Relaxed crystal structures

Ti2TlC (P63/mmc), relaxed in PBEsol:
{"group": "P6_3/mmc", "cell": {"a": 3.135, "c": 14.024}, "sites": [["Ti", "4f", "1/3", "2/3", 0.5779], ["Tl", "2c", "1/3", "2/3", 0.25], ["C", "2a", 0, 0, 0]]}

TiAsTe (Immm), relaxed in PBEsol:
{"group": "Immm", "cell": {"a": 3.537, "b": 5.223, "c": 12.68}, "sites": [["Ti", "4i", 0, 0, 0.3822], ["As", "4g", 0, 0.2458, 0], ["Te", "4j", 0.5, 0, 0.2088]]}

Ti5FeSb2 (I4/mcm), relaxed in r2SCAN:
{"group": "I4/mcm", "cell": {"a": 10.438, "c": 5.104}, "sites": [["Ti", "4b", 0, 0.5, 0.25], ["Ti", "16k", 0.0725, 0.2064, 0], ["Fe", "4a", 0, 0, 0.25], ["Sb", "8h", 0.1636, 0.6636, 0]]}

HoTiGe (P4/nmm), relaxed in r2SCAN:
{"group": "P4/nmm", "origin": 2, "cell": {"a": 4.024, "c": 7.67}, "sites": [["Ho", "2c", 0.25, 0.25, 0.3476], ["Ti", "2a", 0.75, 0.25, 0], ["Ge", "2c", 0.25, 0.25, 0.7555]]}

Sm (Im-3m), no spin, relaxed in r2SCAN:
{"group": "Im-3m", "cell": {"a": 4.093}, "sites": [["Sm", "2a", 0, 0, 0]]}

SmTiGe (I4/mmm), no spin, relaxed in r2SCAN:
{"group": "I4/mmm", "cell": {"a": 4.114, "c": 15.52}, "sites": [["Sm", "4e", 0, 0, 0.1734], ["Ti", "4c", 0, 0.5, 0], ["Ge", "4e", 0, 0, 0.3824]]}

HoTiGe (P4/nmm), no spin, relaxed in r2SCAN:
{"group": "P4/nmm", "origin": 2, "cell": {"a": 4.034, "c": 7.598}, "sites": [["Ho", "2c", 0.25, 0.25, 0.342], ["Ti", "2a", 0.75, 0.25, 0], ["Ge", "2c", 0.25, 0.25, 0.7535]]}
